Relaxed structures from a DFT study of a free-standing (001) film of 6 cation layers cut from monoclinic (P21/c) ZrO2; with 2 × (O replaced by 2 F) on each face per 27 Å² cell

They can include metastable forms, forms that only their symmetry keeps from distorting, and reference structures, such as a clean host or a free molecule. Many lattices were held, and may come from another functional. Learned potentials proposed many of the starting structures, and made any amorphous part.

A film (8 F, 20 O and 12 Zr atoms), relaxed in r2SCAN+rVV10:
40
Lattice="5.1297 0 0 0 5.2336 0 0 0 31.1" pbc="T T F"
F 2.297 0.433 7.003
F 4.167 3.896 7.872
F 4.614 1.369 7.951
Zr 3.018 0.259 8.742
F 1.175 4.573 9.096
Zr 0.07 2.8 9.336
O 1.898 1.905 9.432
O 3.638 4.014 10.292
O 4.166 1.298 10.429
O 0.745 3.328 11.319
Zr 2.574 2.421 11.451
Zr 4.8 5.029 11.867
O 1.475 0.757 12.046
O 3.226 3.874 12.876
O 3.739 1.356 13.034
O 0.372 4.468 13.848
Zr 2.164 0.211 14.041
Zr 4.395 2.831 14.462
O 1.052 1.842 14.66
O 2.821 3.977 15.466
O 3.331 1.265 15.637
O 5.1 3.399 16.443
Zr 1.756 2.41 16.641
Zr 3.988 5.03 17.061
O 0.651 0.773 17.254
O 2.413 3.886 18.069
O 2.926 1.367 18.226
O 4.677 4.486 19.057
Zr 1.352 0.213 19.235
Zr 3.579 2.82 19.651
O 0.279 1.916 19.781
O 1.987 3.943 20.674
O 2.515 1.227 20.81
O 4.253 3.333 21.671
Zr 0.953 2.44 21.766
F 4.98 0.664 21.998
Zr 3.135 4.982 22.359
F 1.983 1.342 23.229
F 1.542 3.87 23.152
F 3.859 4.815 24.097
